Relaxed point defects in GaGeSe (R-3m)

Each is one defect in a periodic cell, named by the atoms that it adds and removes. Nearby atoms may have rearranged, and its site needn't be the most stable one. Unless it was free, the lattice is the bulk crystal's, which may come from another functional.

One interstitial Ga atom (Ga17Ge16Se16, charge +3), loosely relaxed in r2SCAN+rVV10:
49
Lattice="1.9326 -10.0422 0 -9.6631 -3.3474 0 0 -4.4632 -11.1631" pbc="T T T"
Ge -3.845 -13.349 -11.113
Ge -5.805 -16.714 -10.717
Ge -7.711 -13.384 -10.741
Ge 0.007 -13.394 -10.735
Ge -5.778 -10.06 -10.704
Ge -1.896 -10.063 -10.694
Ge -3.832 -6.678 -10.706
Ge -0.007 -6.712 -10.651
Ga -3.838 -13.391 -8.77
Ga -7.779 -13.305 -8.302
Ga 0.11 -13.317 -8.301
Ga -5.913 -10.1 -8.264
Ga -1.798 -10.047 -8.252
Ga -7.71 -6.858 -8.28
Ga -3.899 -6.87 -8.274
Ga -0.065 -6.717 -8.224
Se -5.658 -14.471 -7.378
Se -3.95 -4.441 -7.357
Se -3.841 -11.319 -7.309
Se -7.773 -11.177 -7.101
Se 0.08 -11.169 -7.104
Se -5.803 -7.908 -7.111
Se -1.961 -7.867 -7.092
Se -0.009 -4.48 -7.123
Ga -3.844 -13.46 -5.949
Se -7.725 -13.347 -3.953
Se -5.776 -9.987 -3.996
Se -1.903 -10.006 -4.007
Se -7.77 -6.613 -4.034
Se -3.831 -6.643 -3.997
Se 0.082 -6.619 -4.042
Se -1.923 -3.312 -3.96
Se -3.853 -13.403 -3.593
Ga -5.826 -7.717 -2.957
Ga -1.824 -7.745 -2.973
Ga -7.701 -11.104 -2.867
Ga 0.031 -4.439 -2.873
Ga -0.001 -11.124 -2.85
Ga -3.838 -10.947 -2.841
Ga -7.905 -4.533 -2.751
Ga -3.658 -4.544 -2.754
Ge -5.857 -7.76 -0.54
Ge -1.84 -7.763 -0.548
Ge -3.849 -11.211 -0.445
Ge -7.731 -11.144 -0.427
Ge 0.007 -4.449 -0.42
Ge -1.901 -1.116 -0.412
Ge -7.739 -4.467 -0.324
Ge -3.838 -4.467 -0.331

One interstitial Ga atom (Ga17Ge16Se16, charge -1), loosely relaxed in r2SCAN+rVV10:
49
Lattice="1.9326 -10.0422 0 -9.6631 -3.3474 0 0 -4.4632 -11.1631" pbc="T T T"
Ge -5.826 -16.766 -10.794
Ge -7.751 -13.436 -10.766
Ge -3.874 -6.792 -10.783
Ge -0.001 -6.733 -10.752
Ge -0.036 -13.454 -10.743
Ge -5.799 -10.109 -10.729
Ge -1.959 -10.096 -10.704
Ge -3.873 -13.467 -10.575
Ga -3.802 -6.888 -8.366
Ga -7.785 -6.624 -8.387
Ga -0.016 -13.53 -8.317
Ga -7.754 -13.428 -8.343
Ga -5.804 -9.98 -8.287
Ga -1.964 -9.96 -8.278
Ga 0.072 -6.664 -8.343
Ga -3.812 -13.281 -8.07
Se -0.055 -11.244 -7.263
Se -5.906 -7.707 -7.304
Se -3.738 -4.775 -7.263
Se -5.884 -14.549 -7.225
Se -7.707 -11.2 -7.244
Se -1.762 -7.767 -7.232
Se 0.048 -4.474 -7.241
Se -3.906 -10.163 -6.809
Ga -2.564 -12.283 -6.043
Se -7.753 -13.427 -3.993
Se -1.934 -10.045 -3.953
Se -7.757 -6.754 -3.956
Se -3.884 -6.769 -4.02
Se -0.044 -6.719 -3.983
Se -1.952 -3.384 -4.023
Se -3.914 -13.451 -3.939
Se -5.849 -10.078 -3.937
Ga -7.788 -11.196 -2.874
Ga -0.01 -11.201 -2.891
Ga -3.855 -4.55 -2.917
Ga -7.796 -4.544 -2.859
Ga -0.042 -4.502 -2.87
Ga -3.877 -11.171 -2.845
Ga -5.794 -7.843 -2.839
Ga -1.955 -7.819 -2.825
Ge -7.785 -11.209 -0.467
Ge -7.735 -4.511 -0.451
Ge -3.88 -4.547 -0.495
Ge -1.951 -1.177 -0.466
Ge -3.872 -11.178 -0.428
Ge -5.771 -7.889 -0.412
Ge -1.992 -7.867 -0.398
Ge -0.039 -4.508 -0.441

One interstitial Ga atom (Ga17Ge16Se16, charge -3), loosely relaxed in r2SCAN+rVV10:
49
Lattice="1.9326 -10.0422 0 -9.6631 -3.3474 0 0 -4.4632 -11.1631" pbc="T T T"
Ge -3.824 -6.695 -10.977
Ge -0.001 -13.536 -10.94
Ge -0.046 -6.64 -10.927
Ge -5.771 -16.715 -10.773
Ge -3.833 -13.338 -10.767
Ge -5.801 -10.052 -10.841
Ge -2.001 -9.915 -10.709
Ge -7.613 -13.437 -10.57
Ga 0.07 -13.366 -8.502
Ga -3.802 -6.663 -8.541
Ga -0.005 -6.652 -8.469
Ga -5.757 -10.054 -8.431
Ga -7.684 -6.685 -8.353
Ga -3.774 -13.364 -8.339
Ga -1.874 -9.961 -8.31
Ga -7.599 -13.433 -8.117
Ga 0.052 -11.157 -7.588
Se -5.696 -7.809 -7.388
Se -3.781 -4.526 -7.383
Se -7.696 -11.063 -7.346
Se -3.893 -11.114 -7.286
Se -1.934 -7.673 -7.3
Se 0.071 -4.49 -7.314
Se -5.587 -14.547 -7.167
Se -1.043 -11.853 -5.632
Se -7.646 -13.342 -4.114
Se -3.834 -13.251 -4.074
Se -5.883 -9.998 -4.057
Se -3.971 -6.629 -4.099
Se 0.038 -6.775 -3.948
Se -7.76 -6.684 -3.94
Se -2.163 -9.67 -3.847
Se -1.718 -3.781 -3.83
Ga -0.081 -11.265 -3.446
Ga -3.896 -4.462 -3.002
Ga -7.681 -4.39 -2.965
Ga -7.717 -11.199 -2.877
Ga -3.937 -11.018 -2.922
Ga -5.805 -7.792 -2.934
Ga -2.052 -7.561 -2.771
Ga 0.14 -4.686 -2.657
Ge -1.954 -1.156 -0.927
Ge -3.904 -4.478 -0.624
Ge -7.731 -11.156 -0.455
Ge -3.872 -11.102 -0.508
Ge -5.803 -7.835 -0.512
Ge -7.716 -4.424 -0.538
Ge -1.899 -7.692 -0.388
Ge 0.099 -4.514 -0.28

One interstitial Ga atom (Ga17Ge16Se16, charge +2, atomic moments summing to 0.7 μB), relaxed in r2SCAN+rVV10:
49
Lattice="1.9326 -10.0422 0 -9.6631 -3.3474 0 0 -4.4632 -11.1631" pbc="T T T"
Ge -3.845 -13.327 -10.985
Ge -5.809 -16.722 -10.751
Ge -7.726 -13.379 -10.771
Ge 0.02 -13.39 -10.757
Ge -1.855 -10.067 -10.684
Ge -5.785 -10.048 -10.74
Ge -3.826 -6.685 -10.729
Ge -0.019 -6.725 -10.646
Ga -3.84 -13.365 -8.635
Ga 0.074 -13.355 -8.322
Ga -7.787 -13.344 -8.334
Ga -5.877 -10.065 -8.307
Ga -1.809 -10.053 -8.26
Ga -7.725 -6.818 -8.323
Ga -3.867 -6.817 -8.301
Ga -0.052 -6.734 -8.224
Se -5.731 -14.5 -7.394
Se -3.845 -11.224 -7.31
Se -3.905 -4.458 -7.349
Se -5.799 -7.868 -7.165
Se -0.002 -4.485 -7.165
Se -7.745 -11.185 -7.148
Se 0.07 -11.192 -7.122
Se -1.954 -7.867 -7.109
Ga -3.887 -13.433 -5.775
Se -7.747 -6.631 -4.055
Se 0.062 -6.636 -4.06
Se -7.724 -13.36 -3.994
Se -5.762 -9.998 -4.013
Se -1.912 -10.013 -4.01
Se -3.828 -6.649 -4.01
Se -1.936 -3.316 -3.996
Se -5.782 -3.367 -3.327
Ga -1.841 -7.757 -2.962
Ga -5.808 -7.734 -2.953
Ga -7.699 -11.113 -2.905
Ga 0.002 -11.132 -2.872
Ga 0.024 -4.437 -2.919
Ga -3.838 -10.925 -2.787
Ga -7.94 -4.563 -2.745
Ga -3.636 -4.562 -2.732
Ge -7.728 -11.14 -0.471
Ge -5.84 -7.772 -0.531
Ge -1.856 -7.772 -0.532
Ge 0.009 -4.439 -0.471
Ge -3.847 -11.164 -0.397
Ge -1.896 -1.115 -0.433
Ge -7.768 -4.48 -0.341
Ge -3.804 -4.487 -0.322

One interstitial Ga atom (Ga17Ge16Se16, charge -2, atomic moments summing to 0.6 μB), loosely relaxed in r2SCAN+rVV10:
49
Lattice="1.9326 -10.0422 0 -9.6631 -3.3474 0 0 -4.4632 -11.1631" pbc="T T T"
Ge 0.014 -13.505 -10.938
Ge -3.82 -6.677 -10.937
Ge -0.034 -6.659 -10.919
Ge -5.778 -16.724 -10.777
Ge -3.837 -13.351 -10.785
Ge -5.794 -10.046 -10.815
Ge -1.955 -9.962 -10.699
Ge -7.596 -13.398 -10.634
Ga -0.001 -13.436 -8.504
Ga -3.816 -6.684 -8.5
Ga -0.023 -6.667 -8.465
Ga -3.808 -13.388 -8.355
Ga -5.814 -10.054 -8.404
Ga -7.722 -6.704 -8.359
Ga -1.932 -10.039 -8.269
Ga -7.579 -13.38 -8.196
Ga 0.117 -11.188 -7.662
Se -5.729 -7.81 -7.368
Se -3.822 -4.537 -7.352
Se -7.734 -11.068 -7.307
Se -3.944 -11.149 -7.272
Se -1.935 -7.729 -7.294
Se 0.017 -4.495 -7.316
Se -5.631 -14.553 -7.198
Se -0.898 -11.753 -5.652
Se -7.624 -13.315 -4.102
Se -3.828 -13.273 -4.053
Se -5.868 -9.994 -4.062
Se -3.94 -6.608 -4.1
Se 0.03 -6.756 -3.982
Se -7.737 -6.676 -3.978
Se -2.152 -9.71 -3.855
Se -1.766 -3.704 -3.825
Ga -0.036 -11.19 -3.359
Ga -5.775 -7.782 -2.958
Ga -7.679 -4.4 -2.953
Ga -7.715 -11.171 -2.882
Ga -3.946 -11.043 -2.915
Ga -3.899 -4.46 -2.941
Ga -2.035 -7.565 -2.808
Ga 0.159 -4.642 -2.738
Ge -1.94 -1.145 -0.861
Ge -7.72 -11.137 -0.461
Ge -3.874 -11.12 -0.504
Ge -5.776 -7.806 -0.541
Ge -3.876 -4.472 -0.548
Ge -7.711 -4.435 -0.528
Ge -1.903 -7.72 -0.417
Ge 0.092 -4.515 -0.338

One interstitial Ge atom (Ga16Ge17Se16, charge -2), loosely relaxed in r2SCAN+rVV10:
49
Lattice="1.9326 -10.0422 0 -9.6631 -3.3474 0 0 -4.4632 -11.1631" pbc="T T T"
Ge -1.896 -10.02 -10.924
Ge -7.74 -13.398 -10.831
Ge -3.825 -13.407 -10.806
Ge 0.008 -6.776 -10.806
Ge -3.84 -6.702 -10.792
Ge -5.715 -16.757 -10.695
Ge -0.031 -13.292 -10.712
Ge -5.831 -10.103 -10.647
Ga -1.88 -10.059 -8.48
Ga -7.72 -13.434 -8.391
Ga -3.836 -13.447 -8.389
Ga -3.854 -6.724 -8.363
Ga 0.033 -13.383 -8.329
Ga 0.004 -6.761 -8.341
Ga -7.666 -6.724 -8.259
Ga -5.829 -10.108 -8.248
Ge 0.047 -4.514 -7.476
Se -5.758 -14.494 -7.271
Se -3.796 -11.204 -7.328
Se -0.016 -11.119 -7.276
Se -1.94 -7.9 -7.303
Se -3.885 -4.49 -7.273
Se -7.724 -11.277 -7.205
Se -5.705 -7.865 -7.199
Se -0.931 -3.948 -5.402
Se -3.945 -13.355 -4.077
Se -1.943 -10.001 -4.089
Se -3.786 -6.656 -4.089
Se -7.686 -13.467 -4.009
Se -5.765 -10.036 -3.979
Se 0.153 -6.916 -4.03
Se -7.479 -6.64 -4.033
Ga 0.116 -4.515 -3.261
Ga -1.884 -7.783 -2.977
Ga -3.809 -11.157 -2.937
Ga -5.655 -7.784 -2.897
Ga -7.706 -4.491 -2.859
Ga -7.635 -11.274 -2.844
Ga -0.045 -10.882 -2.79
Ga -4.163 -4.546 -2.839
Se -2.192 -3.219 -2.811
Ge 0.048 -4.478 -0.744
Ge -1.93 -7.804 -0.573
Ge -3.838 -11.175 -0.517
Ge -5.769 -7.824 -0.47
Ge -7.675 -11.207 -0.422
Ge -7.717 -4.482 -0.425
Ge -3.964 -4.509 -0.422
Ge -1.905 -1.017 -0.375

One interstitial Ge atom (Ga16Ge17Se16, charge -4), loosely relaxed in r2SCAN+rVV10:
49
Lattice="1.9326 -10.0422 0 -9.6631 -3.3474 0 0 -4.4632 -11.1631" pbc="T T T"
Ge -5.737 -16.587 -10.774
Ge -7.702 -13.335 -10.695
Ge -5.777 -9.983 -10.688
Ge 0.05 -6.623 -10.742
Ge -0.025 -13.33 -10.642
Ge -1.943 -10.067 -10.618
Ge -3.865 -6.572 -10.595
Ge -2.701 -13.84 -8.984
Ga -2.31 -11.368 -8.477
Ga -4.837 -13.086 -8.371
Ga -5.725 -10.83 -8.394
Ga -0.018 -6.684 -8.313
Ga -7.52 -6.573 -8.321
Ga 0.168 -13.518 -8.165
Ga -7.956 -13.437 -8.244
Ga -3.678 -6.702 -8.111
Se -1.75 -7.995 -7.426
Se 0.298 -4.492 -7.287
Se -0.143 -11.301 -7.18
Se -7.832 -11.203 -7.193
Se -5.716 -7.649 -7.231
Se -6.221 -14.636 -7.008
Se -3.895 -10.529 -6.853
Se -3.275 -4.72 -6.742
Se -3.808 -13.429 -4.113
Se -1.821 -10.018 -4.067
Se 0.142 -6.522 -4.129
Se -5.763 -9.982 -4.031
Se -7.755 -6.57 -4.042
Se -3.798 -6.646 -3.977
Se -7.701 -13.281 -3.917
Se -1.877 -3.267 -3.895
Ga -1.762 -7.745 -3.051
Ga -3.786 -11.175 -3.031
Ga -5.814 -7.739 -2.959
Ga -7.696 -11.013 -2.862
Ga -7.653 -4.38 -2.866
Ga 0.043 -11.07 -2.797
Ga -3.83 -4.422 -2.804
Ga 0.066 -4.388 -2.817
Ge -1.824 -7.694 -0.681
Ge -3.793 -11.122 -0.63
Ge -5.858 -7.695 -0.574
Ge -7.753 -11.093 -0.436
Ge -7.683 -4.354 -0.428
Ge -3.83 -4.378 -0.355
Ge -0.017 -4.436 -0.37
Ge -1.924 -1.044 -0.384
Ge -3.816 -8.816 -0.014

One interstitial Ge atom (Ga16Ge17Se16, charge -3, atomic moments summing to 0.5 μB), loosely relaxed in r2SCAN+rVV10:
49
Lattice="1.9326 -10.0422 0 -9.6631 -3.3474 0 0 -4.4632 -11.1631" pbc="T T T"
Ge -5.73 -16.624 -10.759
Ge -7.685 -13.352 -10.672
Ge -0.003 -13.347 -10.681
Ge -1.927 -10.08 -10.657
Ge -5.761 -10.003 -10.699
Ge -3.842 -6.624 -10.661
Ge 0.052 -6.639 -10.736
Ge -2.781 -13.608 -8.889
Ga -2.229 -11.2 -8.456
Ga -5.758 -10.621 -8.339
Ga -0.029 -6.693 -8.306
Ga -7.563 -6.575 -8.303
Ga 0.186 -13.48 -8.208
Ga -7.902 -13.417 -8.222
Ga -4.928 -12.944 -8.217
Ga -3.728 -6.78 -8.194
Se -1.796 -7.952 -7.378
Se -5.753 -7.736 -7.277
Se 0.243 -4.497 -7.254
Se -0.111 -11.287 -7.161
Se -7.841 -11.185 -7.159
Se -6.207 -14.649 -6.934
Se -3.429 -4.687 -6.946
Se -3.885 -10.583 -6.79
Se -3.81 -13.436 -4.113
Se -1.833 -10.012 -4.072
Se 0.152 -6.535 -4.128
Se -5.766 -9.986 -4.02
Se -7.733 -6.601 -3.998
Se -3.816 -6.644 -4.01
Se -7.696 -13.286 -3.933
Se -1.873 -3.284 -3.927
Ga -3.794 -11.181 -3.051
Ga -1.772 -7.725 -3.087
Ga -7.694 -11.03 -2.86
Ga -5.786 -7.757 -2.902
Ga -7.662 -4.386 -2.87
Ga 0.042 -11.076 -2.838
Ga -3.824 -4.428 -2.846
Ga 0.061 -4.411 -2.819
Ge -3.79 -11.202 -0.65
Ge -1.791 -7.711 -0.707
Ge -5.786 -7.755 -0.485
Ge -7.724 -11.107 -0.431
Ge -7.678 -4.384 -0.43
Ge -3.818 -4.414 -0.394
Ge 0.008 -4.446 -0.371
Ge -1.908 -1.067 -0.42
Ge -3.723 -8.917 -0.018

One interstitial Se atom (Ga16Ge16Se17, charge +2), loosely relaxed in r2SCAN+rVV10:
49
Lattice="1.9326 -10.0422 0 -9.6631 -3.3474 0 0 -4.4632 -11.1631" pbc="T T T"
Ge -5.638 -16.71 -10.715
Ge 0.305 -13.629 -10.737
Ge -7.762 -13.489 -10.651
Ge 0.115 -6.826 -10.693
Ge -3.814 -6.642 -10.668
Ge -5.79 -10.06 -10.647
Ge -4.267 -13.481 -10.482
Ge -2.023 -9.545 -10.45
Se -2.472 -11.889 -10.041
Ga -0.072 -13.389 -8.318
Ga -7.728 -6.713 -8.268
Ga -7.75 -13.423 -8.213
Ga -5.805 -10.075 -8.218
Ga -3.888 -6.699 -8.225
Ga 0.003 -6.715 -8.25
Ga -4.039 -13.501 -8.006
Ga -1.944 -9.878 -7.973
Se -5.805 -7.832 -7.151
Se -0.013 -4.469 -7.23
Se -7.738 -11.194 -7.141
Se -3.913 -11.162 -7.065
Se -0.02 -11.187 -7.143
Se -3.894 -4.468 -7.146
Se -5.937 -14.622 -6.987
Se -1.941 -7.654 -6.99
Se -1.875 -10.075 -4.08
Se -7.697 -13.384 -3.983
Se -3.863 -13.357 -3.968
Se -5.777 -10.011 -4.018
Se -7.748 -6.67 -3.978
Se 0.063 -6.671 -4.043
Se -3.929 -6.643 -3.986
Se -1.916 -3.358 -4.02
Ga -1.941 -7.786 -3.196
Ga -7.673 -11.162 -2.914
Ga 0.065 -11.181 -2.913
Ga -3.825 -11.105 -2.942
Ga -5.841 -7.816 -2.89
Ga -0.003 -4.46 -2.904
Ga -3.847 -4.408 -2.887
Ga -7.708 -4.454 -2.846
Ge -1.485 -8.252 -0.831
Ge -7.57 -11.186 -0.49
Ge -3.706 -11.063 -0.502
Ge -5.942 -7.776 -0.466
Ge 0.03 -4.591 -0.465
Ge -3.97 -4.382 -0.458
Ge -1.801 -1.321 -0.483
Ge -7.675 -4.464 -0.411

One interstitial Se atom (Ga16Ge16Se17, charge +4), relaxed in r2SCAN+rVV10:
49
Lattice="1.9326 -10.0422 0 -9.6631 -3.3474 0 0 -4.4632 -11.1631" pbc="T T T"
Ge -5.858 -16.753 -10.594
Ge -7.729 -13.341 -10.597
Ge -5.829 -10.024 -10.595
Ge -3.904 -6.709 -10.625
Ge -0.039 -6.684 -10.636
Ge -4.054 -13.457 -10.469
Ge -1.967 -9.894 -10.492
Ge 0.116 -13.441 -10.394
Ga -7.75 -13.393 -8.156
Ga -5.824 -10.046 -8.169
Ga 0.055 -6.653 -8.183
Ga -4.009 -6.65 -8.184
Ga -1.974 -10.187 -8.059
Ga -7.791 -6.691 -8.143
Ga -3.94 -13.388 -8.031
Ga -0.005 -13.423 -7.954
Se -1.979 -7.806 -7.152
Se -7.747 -11.17 -7.073
Se -5.849 -7.821 -7.078
Se -5.86 -14.531 -7.012
Se -3.922 -11.166 -6.984
Se 0.001 -11.163 -6.995
Se -3.92 -4.478 -7.024
Se 0.003 -4.51 -6.979
Ga -2.1 -7.684 -4.654
Se -4.122 -6.509 -4.102
Se -5.776 -9.977 -3.968
Se 0.035 -6.621 -3.982
Se -1.949 -3.35 -3.957
Se -7.693 -13.375 -3.936
Se -3.875 -13.309 -3.865
Se -1.949 -10.022 -3.866
Se -7.773 -6.676 -3.876
Ga 0.135 -11.251 -2.833
Ga -7.572 -11.159 -2.841
Ga -5.82 -7.796 -2.809
Ga -7.696 -4.455 -2.774
Ga -3.863 -4.399 -2.801
Ga -0.041 -4.396 -2.783
Ga -3.95 -11.112 -2.75
Ge -0.512 -8.579 -2.039
Ge -7.76 -11.088 -0.355
Ge -5.81 -7.752 -0.377
Ge -3.916 -4.476 -0.368
Ge -2.002 -1.098 -0.353
Ge -3.913 -11.164 -0.32
Ge -7.758 -4.461 -0.343
Ge -0.016 -4.469 -0.349
Se -1.992 -7.807 -0.038

One interstitial Se atom (Ga16Ge16Se17, charge -2), loosely relaxed in r2SCAN+rVV10:
49
Lattice="1.9326 -10.0422 0 -9.6631 -3.3474 0 0 -4.4632 -11.1631" pbc="T T T"
Ge -5.709 -16.661 -10.751
Ge -1.916 -10.093 -10.765
Ge 0.055 -6.688 -10.764
Ge 0.047 -13.4 -10.685
Ge -5.756 -9.999 -10.667
Ge -3.816 -6.69 -10.685
Ge -7.727 -13.421 -10.632
Se -2.965 -13.885 -8.992
Ga -5.064 -12.755 -8.514
Ga -2.018 -10.201 -8.321
Ga 0.01 -6.715 -8.335
Ga -7.666 -6.572 -8.301
Ga -7.82 -13.475 -8.188
Ga -0.098 -13.531 -8.224
Ga -5.81 -9.929 -8.218
Ga -3.797 -6.609 -8.211
Se -1.84 -7.964 -7.326
Se 0.152 -4.5 -7.323
Se -0.135 -11.28 -7.187
Se -7.757 -11.153 -7.208
Se -5.784 -7.672 -7.182
Se -3.938 -10.878 -6.991
Se -6.101 -14.651 -6.916
Se -3.236 -4.867 -6.663
Se -3.802 -13.451 -4.128
Se -1.837 -10.031 -4.065
Se 0.14 -6.608 -4.122
Se -5.754 -10.006 -3.982
Se -7.687 -6.647 -3.992
Se -7.685 -13.326 -3.949
Se -3.813 -6.709 -3.939
Se -1.856 -3.295 -3.949
Ga -3.788 -11.225 -3.054
Ga -1.763 -7.76 -3.044
Ga -7.679 -11.089 -2.866
Ga 0.053 -11.108 -2.853
Ga -7.653 -4.419 -2.883
Ga -3.81 -4.449 -2.898
Ga 0.075 -4.447 -2.87
Ga -5.796 -7.784 -2.771
Ge -3.77 -11.264 -0.66
Ge -1.744 -7.773 -0.659
Ge -3.828 -4.448 -0.454
Ge -7.699 -11.152 -0.435
Ge 0.037 -4.475 -0.429
Ge -7.675 -4.414 -0.439
Ge -1.899 -1.108 -0.438
Ge -5.801 -7.797 -0.309
Ge -3.699 -8.97 -0.043

One interstitial Se atom (Ga16Ge16Se17, charge -4), loosely relaxed in r2SCAN+rVV10:
49
Lattice="1.9326 -10.0422 0 -9.6631 -3.3474 0 0 -4.4632 -11.1631" pbc="T T T"
Ge -5.777 -10.013 -10.944
Ge -3.895 -6.818 -10.944
Ge -0.131 -6.695 -10.86
Ge -5.853 -16.773 -10.775
Ge -3.885 -13.408 -10.72
Ge -0.102 -13.366 -10.737
Ge -2.092 -10.037 -10.515
Ge -7.843 -13.263 -10.344
Ga -5.985 -10.024 -8.55
Ga -3.736 -7.17 -8.546
Ga -0.594 -10.073 -8.422
Ga -7.657 -6.855 -8.357
Ga -0.267 -6.596 -8.434
Ga -3.549 -13.52 -8.275
Ga -0.172 -13.487 -8.289
Ga -6.987 -13.059 -7.932
Se -7.973 -10.721 -7.369
Se -3.674 -5.111 -7.397
Se -1.808 -12.022 -7.318
Se -1.838 -8.066 -7.286
Se -5.7 -7.994 -7.33
Se -0.075 -4.412 -7.313
Se -5.344 -14.887 -7.185
Se -4.981 -11.697 -7.187
Se 1.001 -10.867 -6.75
Se -4.008 -13.283 -4.175
Se -1.963 -3.252 -4.181
Se -2.046 -9.971 -4.065
Se -3.946 -6.709 -4.097
Se -7.801 -6.658 -3.984
Se -0.056 -6.639 -3.966
Se -5.911 -9.976 -3.946
Se -7.781 -13.169 -3.826
Ga -3.966 -4.384 -3.148
Ga -0.102 -11.096 -2.991
Ga -3.942 -11.118 -2.921
Ga -2.013 -7.733 -2.88
Ga -7.781 -4.399 -2.938
Ga -0.148 -4.387 -2.855
Ga -5.847 -7.755 -2.827
Ga -7.807 -10.966 -2.657
Ge -3.813 -4.533 -0.767
Ge -2.028 -1.065 -0.576
Ge -3.915 -11.173 -0.48
Ge -2.02 -7.731 -0.461
Ge -7.802 -4.485 -0.531
Ge -5.911 -7.864 -0.395
Ge -0.131 -4.534 -0.421
Ge -7.807 -11.015 -0.216

One interstitial Se atom (Ga16Ge16Se17, charge +1, atomic moments summing to 0.6 μB), loosely relaxed in r2SCAN+rVV10:
49
Lattice="1.9326 -10.0422 0 -9.6631 -3.3474 0 0 -4.4632 -11.1631" pbc="T T T"
Ge 0.133 -13.576 -10.789
Ge -5.759 -16.801 -10.72
Ge -7.696 -13.484 -10.657
Ge -5.727 -10.089 -10.658
Ge 0.119 -6.826 -10.694
Ge -3.837 -6.653 -10.688
Ge -4.137 -13.573 -10.637
Ge -1.916 -9.429 -10.427
Se -2.495 -11.689 -9.98
Ga -0.08 -13.36 -8.362
Ga -7.735 -6.7 -8.282
Ga 0.004 -6.699 -8.251
Ga -7.726 -13.407 -8.22
Ga -5.783 -10.074 -8.223
Ga -3.876 -6.686 -8.242
Ga -3.952 -13.433 -8.146
Ga -1.926 -9.841 -7.95
Se -5.802 -7.825 -7.173
Se -3.882 -4.448 -7.171
Se -0.018 -4.447 -7.242
Se -5.863 -14.577 -7.063
Se -7.72 -11.18 -7.142
Se 0.007 -11.169 -7.148
Se -3.905 -11.148 -7.022
Se -1.935 -7.609 -6.959
Se -1.867 -10.061 -4.05
Se -7.686 -13.382 -3.954
Se -3.849 -13.384 -3.993
Se -5.779 -10.009 -3.998
Se -7.743 -6.677 -3.991
Se 0.038 -6.683 -3.996
Se -3.908 -6.639 -4.002
Se -1.904 -3.354 -4.003
Ga -3.815 -11.134 -2.96
Ga -1.955 -7.775 -3.045
Ga 0.058 -11.175 -2.877
Ga -7.687 -11.149 -2.889
Ga -5.816 -7.795 -2.901
Ga 0.009 -4.466 -2.892
Ga -3.832 -4.417 -2.884
Ga -7.688 -4.464 -2.844
Ge -1.911 -8.5 -0.728
Ge -7.669 -11.203 -0.47
Ge -3.827 -11.25 -0.523
Ge -5.862 -7.808 -0.478
Ge 0.101 -4.568 -0.457
Ge -7.657 -4.522 -0.406
Ge -3.904 -4.395 -0.449
Ge -1.803 -1.295 -0.447

One interstitial Se atom (Ga16Ge16Se17, charge -1, atomic moments summing to 0.6 μB), loosely relaxed in r2SCAN+rVV10:
49
Lattice="1.9326 -10.0422 0 -9.6631 -3.3474 0 0 -4.4632 -11.1631" pbc="T T T"
Ge -5.72 -16.663 -10.774
Ge -1.927 -10.093 -10.779
Ge 0.033 -6.68 -10.756
Ge -7.727 -13.414 -10.651
Ge 0.034 -13.4 -10.663
Ge -5.761 -9.992 -10.686
Ge -3.823 -6.685 -10.692
Se -2.961 -13.919 -9.021
Ga -4.875 -12.849 -8.262
Ga -1.994 -10.199 -8.343
Ga 0.014 -6.711 -8.325
Ga -7.633 -6.576 -8.333
Ga -7.871 -13.451 -8.215
Ga 0.013 -13.539 -8.197
Ga -5.834 -9.885 -8.244
Ga -3.749 -6.64 -8.22
Se -1.832 -7.981 -7.294
Se 0.199 -4.485 -7.284
Se -0.116 -11.272 -7.178
Se -7.739 -11.153 -7.214
Se -5.762 -7.666 -7.179
Se -6.089 -14.593 -6.962
Se -3.966 -10.899 -7.012
Se -3.237 -4.847 -6.707
Se -3.813 -13.457 -4.136
Se -1.858 -10.03 -4.076
Se 0.121 -6.613 -4.121
Se -5.77 -9.999 -3.965
Se -7.698 -6.646 -3.968
Se -7.698 -13.333 -3.946
Se -3.832 -6.712 -3.931
Se -1.859 -3.301 -3.94
Ga -3.793 -11.232 -3.061
Ga -1.775 -7.769 -3.04
Ga -7.705 -11.095 -2.867
Ga 0.032 -11.109 -2.861
Ga 0.068 -4.459 -2.862
Ga -7.661 -4.41 -2.879
Ga -3.821 -4.444 -2.904
Ga -5.801 -7.785 -2.803
Ge -3.781 -11.259 -0.667
Ge -1.76 -7.783 -0.649
Ge -3.835 -4.439 -0.462
Ge -7.718 -11.153 -0.434
Ge -5.822 -7.778 -0.362
Ge 0.027 -4.469 -0.419
Ge -7.692 -4.419 -0.437
Ge -1.912 -1.097 -0.443
Ge -3.742 -8.957 -0.06

One interstitial Se atom (Ga16Ge16Se17, charge -5, atomic moments summing to 0.6 μB), loosely relaxed in r2SCAN+rVV10:
49
Lattice="1.9326 -10.0422 0 -9.6631 -3.3474 0 0 -4.4632 -11.1631" pbc="T T T"
Ge -5.791 -10.037 -10.94
Ge -3.908 -6.804 -10.939
Ge -0.154 -6.7 -10.895
Ge -5.875 -16.747 -10.769
Ge -0.108 -13.37 -10.754
Ge -3.945 -13.395 -10.701
Ge -2.08 -10.003 -10.525
Ge -7.891 -13.244 -10.285
Ga -5.93 -10.075 -8.535
Ga -3.722 -7.164 -8.535
Ga -0.241 -6.596 -8.461
Ga -0.507 -10.004 -8.429
Ga -3.541 -13.522 -8.251
Ga -0.136 -13.457 -8.293
Ga -7.632 -6.85 -8.348
Ga -6.897 -13.137 -7.911
Se -1.786 -11.979 -7.379
Se -7.95 -10.739 -7.399
Se -3.642 -5.095 -7.384
Se -5.683 -8.017 -7.337
Se -1.809 -8.047 -7.276
Se -0.052 -4.42 -7.321
Se -5.272 -14.943 -7.093
Se -4.943 -11.701 -7.102
Se 1.035 -10.877 -6.719
Se -2.048 -3.317 -4.257
Se -4.011 -13.286 -4.141
Se -2.058 -9.954 -4.066
Se -3.955 -6.709 -4.092
Se -5.929 -9.968 -3.964
Se -7.819 -6.652 -4
Se -0.069 -6.646 -3.97
Se -7.79 -13.151 -3.775
Ga -3.967 -4.418 -3.144
Ga -0.096 -11.141 -3.048
Ga -3.95 -11.096 -2.924
Ga -2.022 -7.743 -2.86
Ga -7.791 -4.406 -2.927
Ga -0.19 -4.373 -2.914
Ga -5.871 -7.775 -2.837
Ga -7.807 -10.934 -2.647
Ge -3.841 -4.526 -0.755
Ge -2.052 -1.063 -0.622
Ge -3.933 -11.154 -0.481
Ge -7.81 -4.475 -0.515
Ge -0.13 -4.536 -0.495
Ge -5.981 -7.878 -0.42
Ge -2.052 -7.727 -0.43
Ge -7.831 -10.976 -0.217
